Relaxed surfaces of Ga6Zn2AlNi9 (P1)

Miller indices refer to the conventional cell with roughly a = 6.4 Å, b = 6.4 Å, c = 6.4 Å, alpha = 66.3°, beta = 66.3°, gamma = 66.3°. A slab's termination, or an adsorbate's site, needn't be the most stable one. Unless it was free, the lattice is the bulk crystal's, which may come from another functional.

A (132) slab with H added as an adsorbate (5 Al, 30 Ga, 1 H, 45 Ni and 10 Zn atoms), relaxed in r2SCAN with the first 54 atoms held:
91
Lattice="9.5071 0 0 4.2997 11.0169 0 0 0 22.1939" pbc="T T F"
Ga 6.026 0.647 5.596
Ga 1.686 3.057 5.598
Ga 4.3 4.323 5.642
Ga 6.936 5.512 5.65
Ga 12.064 7.929 5.635
Ga 5.154 9.233 5.638
Zn 9.472 6.771 5.681
Zn 7.766 10.417 5.68
Al 8.615 1.848 5.783
Ni 1.263 0.636 5.882
Ni 3.889 1.899 5.904
Ni 6.432 3.079 5.884
Ni 9.062 4.281 5.885
Ni 2.176 5.508 5.885
Ni 4.719 6.745 5.877
Ni 7.222 7.937 5.909
Ni 10.019 9.254 5.925
Ni 12.476 10.399 5.878
Ni 4.758 0.027 7.847
Zn 9.479 0.025 7.821
Ga 2.57 1.198 7.793
Ni 7.281 1.226 7.834
Ga 5.175 2.506 7.833
Ni 2.981 3.674 7.819
Zn 7.767 3.68 7.823
Ni 5.597 4.932 7.812
Ga 10.339 4.92 7.786
Al 3.432 6.128 7.839
Ga 5.994 7.341 7.824
Ni 10.768 7.357 7.831
Ni 3.873 8.561 7.802
Ga 8.606 8.607 7.754
Ni 9.966 2.481 7.864
Ni 8.189 6.163 7.875
Ni 6.455 9.79 7.855
Ga 11.264 9.802 7.86
Ni 1.282 0.631 9.845
Ni 3.88 1.822 9.804
Ga 8.621 1.868 9.807
Zn 4.291 4.311 9.83
Ga 6.884 5.459 9.831
Ni 11.601 5.505 9.835
Ni 7.301 7.958 9.82
Zn 12.091 7.96 9.838
Ga 5.125 9.212 9.822
Ni 9.899 9.209 9.805
Ga 6.021 0.611 9.851
Ni 6.474 3.043 9.877
Ga 1.765 3.068 9.869
Ni 9.079 4.304 9.863
Ni 4.778 6.763 9.866
Ga 9.496 6.787 9.863
Al 7.745 10.41 9.883
Ni 12.498 10.452 9.89
Ni 7.333 1.227 11.841
Ni 9.903 2.451 11.827
Ga 3.421 6.131 11.841
Ni 8.185 6.107 11.831
Zn 8.616 8.598 11.838
Ni 6.423 9.795 11.841
Ga 0.01 0.022 11.907
Ni 4.796 0.036 11.864
Zn 2.613 1.233 11.862
Ga 5.159 2.491 11.864
Ni 3.003 3.706 11.888
Al 7.761 3.673 11.884
Ni 5.621 4.928 11.866
Ga 10.322 4.877 11.897
Ni 10.765 7.305 11.874
Ga 6.066 7.373 11.905
Ni 3.884 8.58 11.869
Ga 11.189 9.738 11.852
Ni 1.331 0.581 13.806
Ni 3.94 1.879 13.819
Ni 6.474 3.075 13.835
Ni 9.036 4.274 13.845
Ni 11.633 5.486 13.792
Ni 4.691 6.751 13.773
Ni 7.342 8.041 13.811
Ni 9.915 9.209 13.806
Ni 12.463 10.359 13.774
Zn 8.655 1.795 13.993
Ga 1.707 3.012 14.02
Zn 6.891 5.575 14.001
Ga 9.459 6.76 14.035
Al 12.049 7.938 13.973
Ga 7.771 10.444 13.978
Ga 6.086 0.629 14.086
Ga 4.325 4.328 14.075
Ga 5.131 9.175 14.099
H 7.758 3.67 14.738

A (132) slab with H added as an adsorbate (5 Al, 30 Ga, 1 H, 45 Ni and 10 Zn atoms), relaxed in r2SCAN with the first 54 atoms held:
91
Lattice="9.5071 0 0 4.2997 11.0169 0 0 0 22.1939" pbc="T T F"
Ga 6.08 0.618 5.596
Ga 4.316 4.319 5.605
Ga 9.468 6.767 5.647
Ga 5.133 9.172 5.602
Zn 8.622 1.867 5.711
Ga 1.715 3.016 5.658
Zn 6.919 5.497 5.706
Al 12.064 7.95 5.719
Ga 7.757 10.427 5.712
Ni 1.321 0.592 5.884
Ni 3.912 1.857 5.879
Ni 6.369 3.021 5.905
Ni 9.148 4.328 5.887
Ni 2.147 5.5 5.906
Ni 4.698 6.737 5.918
Ni 7.334 8.014 5.883
Ni 9.917 9.207 5.887
Ni 12.476 10.379 5.915
Ni 4.792 0.027 7.825
Ga 9.515 0.031 7.785
Zn 2.605 1.224 7.837
Ni 3.003 3.704 7.803
Al 7.763 3.674 7.75
Ni 5.609 4.917 7.837
Ga 10.344 4.893 7.824
Ni 10.771 7.318 7.816
Ga 6.066 7.36 7.786
Ni 3.887 8.583 7.832
Ga 11.196 9.745 7.836
Ni 7.328 1.224 7.862
Ga 5.136 2.476 7.854
Ni 9.915 2.459 7.873
Ga 3.428 6.137 7.859
Ni 8.191 6.113 7.87
Zn 8.612 8.596 7.852
Ni 6.418 9.788 7.861
Ni 1.282 0.631 9.849
Ga 6.021 0.611 9.843
Ni 6.474 3.043 9.817
Ga 1.765 3.068 9.825
Ni 9.079 4.304 9.831
Ni 4.778 6.763 9.828
Ga 9.496 6.787 9.831
Al 7.745 10.41 9.811
Ni 12.498 10.452 9.804
Ni 3.88 1.822 9.89
Ga 8.621 1.868 9.887
Zn 4.291 4.311 9.864
Ga 6.884 5.459 9.863
Ni 11.601 5.505 9.859
Ni 7.301 7.958 9.874
Zn 12.091 7.96 9.856
Ga 5.125 9.212 9.872
Ni 9.899 9.209 9.889
Ni 9.972 2.486 11.846
Ni 8.199 6.17 11.821
Ni 6.45 9.774 11.847
Ga 11.275 9.799 11.83
Ni 4.769 0.023 11.853
Zn 9.477 0.017 11.863
Ga 2.577 1.176 11.901
Ni 7.29 1.23 11.853
Ga 5.184 2.507 11.859
Ni 2.967 3.668 11.894
Zn 7.789 3.691 11.904
Ni 5.598 4.921 11.879
Ga 10.335 4.918 11.87
Al 3.42 6.112 11.876
Ga 5.988 7.324 11.871
Ni 10.762 7.348 11.864
Ni 3.873 8.543 11.888
Ga 8.607 8.609 11.937
Ni 1.253 0.569 13.81
Ni 3.929 1.862 13.787
Ni 6.445 3.068 13.816
Ni 4.711 6.716 13.823
Ni 7.222 7.922 13.778
Ni 10.037 9.251 13.763
Ni 12.493 10.381 13.814
Al 8.626 1.831 13.91
Ni 9.171 4.284 13.865
Ni 11.612 5.424 13.857
Ga 6.947 5.492 14.021
Zn 9.448 6.828 14.019
Ga 12.065 7.903 14.037
Zn 7.776 10.391 14.014
Ga 6.057 0.633 14.1
Ga 1.74 2.939 14.058
Ga 4.303 4.3 14.05
Ga 5.15 9.189 14.065
H 10.195 5.227 14.775

A (132) slab with H added as an adsorbate (5 Al, 30 Ga, 1 H, 45 Ni and 10 Zn atoms), relaxed in r2SCAN with the first 54 atoms held:
91
Lattice="9.5071 0 0 4.2997 11.0169 0 0 0 22.1939" pbc="T T F"
Ga 6.08 0.618 5.596
Ga 4.316 4.319 5.605
Ga 9.468 6.767 5.647
Ga 5.133 9.172 5.602
Zn 8.622 1.867 5.711
Ga 1.715 3.016 5.658
Zn 6.919 5.497 5.706
Al 12.064 7.95 5.719
Ga 7.757 10.427 5.712
Ni 1.321 0.592 5.884
Ni 3.912 1.857 5.879
Ni 6.369 3.021 5.905
Ni 9.148 4.328 5.887
Ni 2.147 5.5 5.906
Ni 4.698 6.737 5.918
Ni 7.334 8.014 5.883
Ni 9.917 9.207 5.887
Ni 12.476 10.379 5.915
Ni 4.792 0.027 7.825
Ga 9.515 0.031 7.785
Zn 2.605 1.224 7.837
Ni 3.003 3.704 7.803
Al 7.763 3.674 7.75
Ni 5.609 4.917 7.837
Ga 10.344 4.893 7.824
Ni 10.771 7.318 7.816
Ga 6.066 7.36 7.786
Ni 3.887 8.583 7.832
Ga 11.196 9.745 7.836
Ni 7.328 1.224 7.862
Ga 5.136 2.476 7.854
Ni 9.915 2.459 7.873
Ga 3.428 6.137 7.859
Ni 8.191 6.113 7.87
Zn 8.612 8.596 7.852
Ni 6.418 9.788 7.861
Ni 1.282 0.631 9.849
Ga 6.021 0.611 9.843
Ni 6.474 3.043 9.817
Ga 1.765 3.068 9.825
Ni 9.079 4.304 9.831
Ni 4.778 6.763 9.828
Ga 9.496 6.787 9.831
Al 7.745 10.41 9.811
Ni 12.498 10.452 9.804
Ni 3.88 1.822 9.89
Ga 8.621 1.868 9.887
Zn 4.291 4.311 9.864
Ga 6.884 5.459 9.863
Ni 11.601 5.505 9.859
Ni 7.301 7.958 9.874
Zn 12.091 7.96 9.856
Ga 5.125 9.212 9.872
Ni 9.899 9.209 9.889
Ni 4.754 0.038 11.845
Zn 9.471 0.032 11.844
Ni 9.954 2.484 11.832
Ni 8.191 6.178 11.828
Ga 2.548 1.196 11.932
Ni 7.286 1.243 11.863
Ga 5.167 2.508 11.862
Ni 2.974 3.672 11.87
Zn 7.761 3.703 11.865
Ni 5.59 4.934 11.889
Ga 10.342 4.931 11.899
Al 3.425 6.134 11.851
Ga 5.993 7.338 11.866
Ni 10.769 7.375 11.859
Ni 3.869 8.577 11.905
Ga 8.609 8.623 11.944
Ni 6.436 9.798 11.855
Ga 11.273 9.823 11.852
Ni 3.88 1.905 13.795
Ni 6.425 3.095 13.807
Ni 9.076 4.313 13.804
Ni 2.172 5.512 13.807
Ni 4.707 6.718 13.815
Ni 7.246 7.917 13.782
Ni 10.033 9.279 13.776
Ni 1.176 0.586 13.864
Al 8.582 1.93 13.878
Ni 12.544 10.428 13.872
Ga 6.935 5.511 14.048
Zn 9.49 6.79 14.013
Ga 5.189 9.147 14.025
Zn 7.757 10.419 14.003
Ga 6.02 0.663 14.089
Ga 1.681 3.057 14.08
Ga 4.289 4.315 14.057
Ga 12.064 7.936 14.061
H 9.292 0.376 14.776

A (132) slab with CH3 added as an adsorbate (5 Al, 1 C, 30 Ga, 3 H, 45 Ni and 10 Zn atoms), relaxed in r2SCAN with the first 54 atoms held:
94
Lattice="9.5071 0 0 4.2997 11.0169 0 0 0 22.1939" pbc="T T F"
Ga 6.08 0.618 5.596
Ga 4.316 4.319 5.605
Ga 9.468 6.767 5.647
Ga 5.133 9.172 5.602
Zn 8.622 1.867 5.711
Ga 1.715 3.016 5.658
Zn 6.919 5.497 5.706
Al 12.064 7.95 5.719
Ga 7.757 10.427 5.712
Ni 1.321 0.592 5.884
Ni 3.912 1.857 5.879
Ni 6.369 3.021 5.905
Ni 9.148 4.328 5.887
Ni 2.147 5.5 5.906
Ni 4.698 6.737 5.918
Ni 7.334 8.014 5.883
Ni 9.917 9.207 5.887
Ni 12.476 10.379 5.915
Ni 4.792 0.027 7.825
Ga 9.515 0.031 7.785
Zn 2.605 1.224 7.837
Ni 3.003 3.704 7.803
Al 7.763 3.674 7.75
Ni 5.609 4.917 7.837
Ga 10.344 4.893 7.824
Ni 10.771 7.318 7.816
Ga 6.066 7.36 7.786
Ni 3.887 8.583 7.832
Ga 11.196 9.745 7.836
Ni 7.328 1.224 7.862
Ga 5.136 2.476 7.854
Ni 9.915 2.459 7.873
Ga 3.428 6.137 7.859
Ni 8.191 6.113 7.87
Zn 8.612 8.596 7.852
Ni 6.418 9.788 7.861
Ni 1.282 0.631 9.849
Ga 6.021 0.611 9.843
Ni 6.474 3.043 9.817
Ga 1.765 3.068 9.825
Ni 9.079 4.304 9.831
Ni 4.778 6.763 9.828
Ga 9.496 6.787 9.831
Al 7.745 10.41 9.811
Ni 12.498 10.452 9.804
Ni 3.88 1.822 9.89
Ga 8.621 1.868 9.887
Zn 4.291 4.311 9.864
Ga 6.884 5.459 9.863
Ni 11.601 5.505 9.859
Ni 7.301 7.958 9.874
Zn 12.091 7.96 9.856
Ga 5.125 9.212 9.872
Ni 9.899 9.209 9.889
Ni 4.762 0.016 11.833
Ni 9.957 2.452 11.848
Al 3.442 6.111 11.849
Ni 8.202 6.119 11.831
Ni 6.468 9.786 11.844
Ga 11.258 9.774 11.826
Ga 2.588 1.195 11.892
Ni 7.303 1.206 11.878
Ga 5.212 2.5 11.895
Ni 2.999 3.665 11.861
Zn 7.775 3.653 11.874
Ni 5.619 4.906 11.898
Ga 6.002 7.339 11.864
Ni 10.773 7.319 11.854
Ni 3.873 8.543 11.895
Ga 8.615 8.584 11.913
Zn 13.788 11.011 11.863
Ga 10.325 4.879 11.964
Ni 1.282 0.616 13.792
Ni 3.916 1.879 13.79
Ni 2.208 5.497 13.811
Ni 4.709 6.758 13.813
Ni 7.253 7.989 13.78
Ni 9.995 9.203 13.761
Ni 12.466 10.364 13.801
Al 8.647 1.771 13.905
Ni 6.484 3.11 13.91
Ni 8.973 4.245 13.914
Ga 6.017 0.593 14.038
Ga 1.727 3.04 14.027
Ga 4.309 4.314 14.048
Ga 6.892 5.616 13.954
Zn 9.478 6.746 14.001
Zn 7.78 10.423 14.019
Ga 12.052 7.913 14.06
Ga 5.155 9.229 14.054
C 8.042 3.084 15.523
H 7.008 3.202 15.893
H 8.61 3.95 15.908
H 8.443 2.216 16.069

A (132) slab with CH3 added as an adsorbate (5 Al, 1 C, 30 Ga, 3 H, 45 Ni and 10 Zn atoms), relaxed in r2SCAN with the first 54 atoms held:
94
Lattice="9.5071 0 0 4.2997 11.0169 0 0 0 22.1939" pbc="T T F"
Ga 6.026 0.647 5.596
Ga 1.686 3.057 5.598
Ga 4.3 4.323 5.642
Ga 6.936 5.512 5.65
Ga 12.064 7.929 5.635
Ga 5.154 9.233 5.638
Zn 9.472 6.771 5.681
Zn 7.766 10.417 5.68
Al 8.615 1.848 5.783
Ni 1.263 0.636 5.882
Ni 3.889 1.899 5.904
Ni 6.432 3.079 5.884
Ni 9.062 4.281 5.885
Ni 2.176 5.508 5.885
Ni 4.719 6.745 5.877
Ni 7.222 7.937 5.909
Ni 10.019 9.254 5.925
Ni 12.476 10.399 5.878
Ni 4.758 0.027 7.847
Zn 9.479 0.025 7.821
Ga 2.57 1.198 7.793
Ni 7.281 1.226 7.834
Ga 5.175 2.506 7.833
Ni 2.981 3.674 7.819
Zn 7.767 3.68 7.823
Ni 5.597 4.932 7.812
Ga 10.339 4.92 7.786
Al 3.432 6.128 7.839
Ga 5.994 7.341 7.824
Ni 10.768 7.357 7.831
Ni 3.873 8.561 7.802
Ga 8.606 8.607 7.754
Ni 9.966 2.481 7.864
Ni 8.189 6.163 7.875
Ni 6.455 9.79 7.855
Ga 11.264 9.802 7.86
Ni 1.282 0.631 9.845
Ni 3.88 1.822 9.804
Ga 8.621 1.868 9.807
Zn 4.291 4.311 9.83
Ga 6.884 5.459 9.831
Ni 11.601 5.505 9.835
Ni 7.301 7.958 9.82
Zn 12.091 7.96 9.838
Ga 5.125 9.212 9.822
Ni 9.899 9.209 9.805
Ga 6.021 0.611 9.851
Ni 6.474 3.043 9.877
Ga 1.765 3.068 9.869
Ni 9.079 4.304 9.863
Ni 4.778 6.763 9.866
Ga 9.496 6.787 9.863
Al 7.745 10.41 9.883
Ni 12.498 10.452 9.89
Zn 2.599 1.244 11.843
Ni 7.327 1.238 11.837
Ga 5.13 2.482 11.832
Ni 9.917 2.486 11.814
Ni 8.173 6.125 11.805
Ga 3.417 6.163 11.831
Zn 8.597 8.6 11.834
Ni 6.416 9.795 11.821
Ga 11.18 9.771 11.844
Ni 4.775 0.034 11.873
Ga 9.523 0.053 11.895
Ni 2.985 3.746 11.914
Al 7.761 3.692 11.934
Ni 5.586 4.948 11.876
Ga 10.347 4.924 11.905
Ni 10.771 7.338 11.905
Ni 3.865 8.593 11.883
Ga 6.029 7.363 11.95
Ni 1.333 0.621 13.8
Ni 3.901 1.818 13.811
Ni 6.413 2.992 13.781
Ni 9.126 4.338 13.817
Ni 7.318 8.042 13.816
Ni 9.899 9.218 13.79
Ni 12.48 10.408 13.755
Ni 2.203 5.507 13.874
Ni 4.635 6.691 13.874
Zn 8.644 1.874 13.98
Ga 1.702 3.024 14.033
Ga 4.366 4.211 13.984
Zn 6.913 5.502 13.979
Ga 9.415 6.781 13.999
Al 12.029 8.022 13.957
Ga 5.141 9.218 14.028
Ga 7.747 10.426 13.993
Ga 6.078 0.609 14.099
C 3.142 6.71 15.538
H 2.577 5.834 15.897
H 4.175 6.593 15.904
H 12.24 7.56 16.109

A (132) slab with CH3 added as an adsorbate (5 Al, 1 C, 30 Ga, 3 H, 45 Ni and 10 Zn atoms), relaxed in r2SCAN with the first 54 atoms held:
94
Lattice="9.5071 0 0 4.2997 11.0169 0 0 0 22.1939" pbc="T T F"
Ga 6.08 0.618 5.596
Ga 4.316 4.319 5.605
Ga 9.468 6.767 5.647
Ga 5.133 9.172 5.602
Zn 8.622 1.867 5.711
Ga 1.715 3.016 5.658
Zn 6.919 5.497 5.706
Al 12.064 7.95 5.719
Ga 7.757 10.427 5.712
Ni 1.321 0.592 5.884
Ni 3.912 1.857 5.879
Ni 6.369 3.021 5.905
Ni 9.148 4.328 5.887
Ni 2.147 5.5 5.906
Ni 4.698 6.737 5.918
Ni 7.334 8.014 5.883
Ni 9.917 9.207 5.887
Ni 12.476 10.379 5.915
Ni 4.792 0.027 7.825
Ga 9.515 0.031 7.785
Zn 2.605 1.224 7.837
Ni 3.003 3.704 7.803
Al 7.763 3.674 7.75
Ni 5.609 4.917 7.837
Ga 10.344 4.893 7.824
Ni 10.771 7.318 7.816
Ga 6.066 7.36 7.786
Ni 3.887 8.583 7.832
Ga 11.196 9.745 7.836
Ni 7.328 1.224 7.862
Ga 5.136 2.476 7.854
Ni 9.915 2.459 7.873
Ga 3.428 6.137 7.859
Ni 8.191 6.113 7.87
Zn 8.612 8.596 7.852
Ni 6.418 9.788 7.861
Ni 1.282 0.631 9.849
Ga 6.021 0.611 9.843
Ni 6.474 3.043 9.817
Ga 1.765 3.068 9.825
Ni 9.079 4.304 9.831
Ni 4.778 6.763 9.828
Ga 9.496 6.787 9.831
Al 7.745 10.41 9.811
Ni 12.498 10.452 9.804
Ni 3.88 1.822 9.89
Ga 8.621 1.868 9.887
Zn 4.291 4.311 9.864
Ga 6.884 5.459 9.863
Ni 11.601 5.505 9.859
Ni 7.301 7.958 9.874
Zn 12.091 7.96 9.856
Ga 5.125 9.212 9.872
Ni 9.899 9.209 9.889
Ni 9.962 2.483 11.839
Al 3.419 6.13 11.845
Ni 8.185 6.175 11.828
Ni 6.457 9.786 11.848
Ga 11.28 9.805 11.823
Ni 4.76 0.02 11.852
Zn 9.471 0.026 11.866
Ga 2.571 1.205 11.894
Ni 7.275 1.23 11.855
Ga 5.174 2.514 11.858
Ni 2.98 3.678 11.878
Zn 7.759 3.681 11.863
Ga 10.339 4.921 11.897
Ni 5.588 4.95 11.878
Ga 6.027 7.36 11.933
Ni 10.758 7.37 11.868
Ni 3.88 8.548 11.886
Ga 8.591 8.602 11.954
Ni 10.039 9.274 13.739
Ni 1.255 0.645 13.798
Ni 3.886 1.911 13.791
Ni 6.427 3.077 13.81
Ni 9.061 4.281 13.793
Ni 2.164 5.499 13.81
Ni 4.669 6.723 13.801
Ni 12.469 10.408 13.821
Al 8.608 1.851 13.909
Ga 6.931 5.502 13.982
Zn 9.493 6.748 13.991
Ni 7.313 7.991 13.999
Ga 5.139 9.242 14.002
Zn 7.758 10.462 13.989
Ga 6.027 0.659 14.097
Ga 1.679 3.059 14.105
Ga 4.291 4.319 14.06
Ga 12.058 7.93 14.063
C 7.682 8.114 15.952
H 8.556 7.555 16.294
H 7.8 9.138 16.309
H 6.796 7.683 16.42

A (321) slab (5 Al, 30 Ga, 45 Ni and 10 Zn atoms), relaxed in r2SCAN with the first 18 atoms held:
90
Lattice="9.5315 0 0 4.3538 11.0095 0 0 0 22.1974" pbc="T T F"
Ga 3.454 6.126 11.047
Ni 8.232 6.168 11.049
Ni 6.522 9.78 11.046
Ni 4.759 0.033 11.07
Zn 9.496 0.005 11.095
Ga 2.559 1.209 11.104
Ni 7.31 1.231 11.106
Ga 5.205 2.511 11.063
Ni 9.995 2.479 11.096
Ni 3.009 3.678 11.122
Zn 7.786 3.708 11.096
Ni 5.604 4.933 11.132
Ga 10.349 4.902 11.101
Ga 6.077 7.347 11.108
Ni 10.826 7.353 11.09
Ni 3.903 8.548 11.13
Al 11.303 9.799 11.081
Ga 8.686 8.6 11.151
Ga 9.531 0.035 6.849
Ga 5.152 2.455 6.909
Ga 7.771 3.664 6.857
Ga 10.407 4.887 6.902
Zn 8.648 8.558 6.936
Ga 11.252 9.759 6.905
Zn 2.585 1.255 6.96
Ga 3.512 6.152 6.955
Al 6.092 7.342 6.958
Ni 9.895 2.461 7.148
Ni 3.041 3.733 7.124
Ni 5.642 4.888 7.141
Ni 10.89 7.324 7.131
Ni 3.914 8.597 7.13
Ni 4.838 0.043 7.164
Ni 7.375 1.236 7.155
Ni 8.213 6.062 7.166
Ni 6.404 9.762 7.173
Al 1.749 3.079 9.031
Ga 9.554 6.762 9.022
Ga 7.802 10.402 8.996
Ni 1.293 0.632 9.085
Ga 6.074 0.611 9.084
Ni 3.885 1.822 9.123
Ga 8.673 1.863 9.116
Ni 6.497 3.036 9.058
Zn 4.314 4.283 9.086
Ni 9.11 4.3 9.082
Ga 6.908 5.473 9.083
Ni 11.67 5.51 9.102
Ni 4.805 6.749 9.091
Ni 7.363 7.951 9.111
Zn 12.138 7.985 9.089
Ga 5.152 9.182 9.096
Ni 9.949 9.189 9.122
Ni 12.568 10.44 9.052
Ga 6.025 0.611 13.135
Ni 1.275 0.665 13.117
Ni 3.897 1.885 13.06
Ga 8.643 1.854 13.077
Ga 1.721 3.078 13.129
Ni 6.472 3.066 13.102
Ni 9.094 4.28 13.128
Al 6.962 5.523 13.103
Ni 11.704 5.525 13.055
Zn 9.498 6.734 13.11
Ni 4.76 6.771 13.078
Ni 7.32 7.965 13.106
Ga 12.1 7.968 13.149
Ga 5.214 9.246 13.087
Ni 9.991 9.204 13.093
Zn 7.792 10.433 13.109
Ni 12.555 10.417 13.113
Ga 4.344 4.328 13.194
Ni 7.396 1.233 15.025
Ni 9.921 2.483 15.031
Ni 2.952 3.687 15.029
Ni 5.709 4.962 15.042
Ni 3.936 8.65 15.018
Ni 6.476 9.788 15.045
Ni 9.115 10.981 15.048
Ni 8.197 6.128 15.07
Ni 10.774 7.39 15.051
Al 2.617 1.239 15.194
Zn 3.452 6.163 15.244
Ga 8.634 8.578 15.232
Ga 0.023 0.056 15.333
Zn 5.162 2.456 15.257
Ga 7.756 3.679 15.291
Ga 10.395 4.958 15.278
Ga 6.029 7.351 15.3
Ga 11.284 9.81 15.328

A (321) slab with H added as an adsorbate (5 Al, 30 Ga, 1 H, 45 Ni and 10 Zn atoms), relaxed in r2SCAN with the first 54 atoms held:
91
Lattice="9.5315 0 0 4.3538 11.0095 0 0 0 22.1974" pbc="T T F"
Ga 9.531 0.035 5.599
Ga 7.771 3.664 5.607
Zn 2.585 1.255 5.71
Ga 5.152 2.455 5.659
Ga 10.407 4.887 5.652
Ga 3.512 6.152 5.705
Al 6.092 7.342 5.708
Zn 8.648 8.558 5.686
Ga 11.252 9.759 5.655
Ni 4.838 0.043 5.914
Ni 7.375 1.236 5.905
Ni 9.895 2.461 5.898
Ni 3.041 3.733 5.874
Ni 5.642 4.888 5.891
Ni 8.213 6.062 5.916
Ni 10.89 7.324 5.881
Ni 3.914 8.597 5.88
Ni 6.404 9.762 5.923
Ga 7.802 10.402 7.746
Ni 1.293 0.632 7.835
Ga 6.074 0.611 7.834
Ni 6.497 3.036 7.808
Al 1.749 3.079 7.781
Zn 4.314 4.283 7.836
Ni 9.11 4.3 7.832
Ga 6.908 5.473 7.833
Ni 4.805 6.749 7.841
Ga 9.554 6.762 7.772
Zn 12.138 7.985 7.839
Ga 5.152 9.182 7.846
Ni 12.568 10.44 7.802
Ni 3.885 1.822 7.873
Ga 8.673 1.863 7.866
Ni 11.67 5.51 7.852
Ni 7.363 7.951 7.861
Ni 9.949 9.189 7.872
Ni 4.759 0.033 9.82
Zn 9.496 0.005 9.845
Ga 5.205 2.511 9.813
Ni 9.995 2.479 9.846
Zn 7.786 3.708 9.846
Ga 3.454 6.126 9.797
Ni 8.232 6.168 9.799
Ni 10.826 7.353 9.84
Ni 6.522 9.78 9.796
Al 11.303 9.799 9.831
Ga 2.559 1.209 9.854
Ni 7.31 1.231 9.856
Ni 3.009 3.678 9.872
Ni 5.604 4.933 9.882
Ga 10.349 4.902 9.851
Ga 6.077 7.347 9.858
Ni 3.903 8.548 9.88
Ga 8.686 8.6 9.901
Ni 3.904 1.894 11.822
Ga 8.645 1.862 11.83
Ni 11.715 5.534 11.817
Ni 4.752 6.768 11.839
Ni 9.985 9.201 11.849
Ga 5.22 9.254 11.832
Ga 6.025 0.603 11.883
Ni 1.276 0.68 11.86
Ga 1.741 3.095 11.91
Ni 6.456 3.061 11.862
Ga 4.344 4.331 11.884
Ni 9.094 4.28 11.874
Al 6.946 5.514 11.873
Zn 9.49 6.73 11.863
Ni 7.316 7.96 11.851
Ga 12.098 7.979 11.897
Zn 7.787 10.434 11.854
Ni 12.558 10.422 11.868
Ni 7.398 1.223 13.773
Ni 9.927 2.496 13.784
Ni 3.059 3.737 13.821
Ni 5.609 4.919 13.836
Ni 8.177 6.113 13.825
Ni 10.763 7.399 13.796
Ni 3.947 8.67 13.764
Ni 6.479 9.789 13.794
Ni 9.104 10.963 13.797
Al 2.617 1.245 13.931
Zn 5.188 2.396 14.026
Ga 7.742 3.677 14.025
Ga 10.402 4.961 14.013
Zn 3.424 6.226 14.009
Ga 6.023 7.341 14.036
Ga 8.622 8.567 13.98
Ga 0.033 0.068 14.083
Ga 11.282 9.809 14.082
H 4.334 4.278 14.749

A (321) slab with H added as an adsorbate (5 Al, 30 Ga, 1 H, 45 Ni and 10 Zn atoms), relaxed in r2SCAN with the first 54 atoms held:
91
Lattice="9.5315 0 0 4.3538 11.0095 0 0 0 22.1974" pbc="T T F"
Ga 0.023 0.056 5.615
Ga 6.029 7.351 5.648
Ga 11.284 9.81 5.62
Zn 5.162 2.456 5.69
Ga 7.756 3.679 5.656
Ga 10.395 4.958 5.669
Zn 3.452 6.163 5.703
Ga 8.634 8.578 5.715
Al 2.617 1.239 5.753
Ni 7.396 1.233 5.923
Ni 9.921 2.483 5.916
Ni 2.952 3.687 5.919
Ni 5.709 4.962 5.905
Ni 8.197 6.128 5.878
Ni 10.774 7.39 5.896
Ni 3.936 8.65 5.929
Ni 6.476 9.788 5.902
Ni 9.115 10.981 5.899
Ga 6.025 0.611 7.812
Ni 1.275 0.665 7.83
Ga 1.721 3.078 7.819
Ni 6.472 3.066 7.845
Ga 4.344 4.328 7.754
Ni 9.094 4.28 7.819
Al 6.962 5.523 7.845
Zn 9.498 6.734 7.837
Ni 7.32 7.965 7.842
Ga 12.1 7.968 7.798
Zn 7.792 10.433 7.839
Ni 12.555 10.417 7.834
Ni 3.897 1.885 7.887
Ga 8.643 1.854 7.871
Ni 11.704 5.525 7.893
Ni 4.76 6.771 7.87
Ga 5.214 9.246 7.861
Ni 9.991 9.204 7.855
Ga 2.559 1.209 9.844
Ni 7.31 1.231 9.842
Ni 3.009 3.678 9.825
Ni 5.604 4.933 9.815
Ga 10.349 4.902 9.846
Ga 6.077 7.347 9.839
Ni 3.903 8.548 9.817
Ga 8.686 8.6 9.796
Ni 4.759 0.033 9.878
Zn 9.496 0.005 9.853
Ga 5.205 2.511 9.885
Ni 9.995 2.479 9.851
Zn 7.786 3.708 9.851
Ga 3.454 6.126 9.9
Ni 8.232 6.168 9.899
Ni 10.826 7.353 9.858
Ni 6.522 9.78 9.901
Al 11.303 9.799 9.866
Ni 3.881 1.812 11.832
Ga 8.67 1.85 11.834
Ni 4.812 6.755 11.849
Ni 7.375 7.951 11.846
Ni 9.939 9.174 11.834
Ni 1.307 0.634 11.872
Ga 6.054 0.59 11.893
Ni 6.497 3.018 11.884
Al 1.752 3.081 11.919
Zn 4.322 4.28 11.855
Ni 9.108 4.289 11.871
Ga 6.903 5.462 11.86
Ni 11.679 5.508 11.853
Ga 9.558 6.745 11.924
Zn 12.147 7.987 11.862
Ga 5.177 9.193 11.88
Ga 7.804 10.397 11.889
Ni 12.57 10.435 11.891
Ni 7.364 1.215 13.796
Ni 9.891 2.462 13.797
Ni 3.058 3.746 13.822
Ni 5.644 4.881 13.806
Ni 8.206 6.034 13.777
Ni 10.902 7.308 13.812
Ni 3.935 8.607 13.822
Ni 6.518 9.8 13.826
Ni 9.082 10.988 13.828
Zn 2.564 1.309 14.004
Ga 5.151 2.437 14.023
Ga 10.412 4.878 14.048
Ga 3.528 6.158 13.991
Al 6.099 7.344 13.978
Zn 8.682 8.482 14.026
Ga 11.245 9.749 14.026
Ga 0.015 0.03 14.084
Ga 7.763 3.645 14.092
H 7.781 10.438 14.733
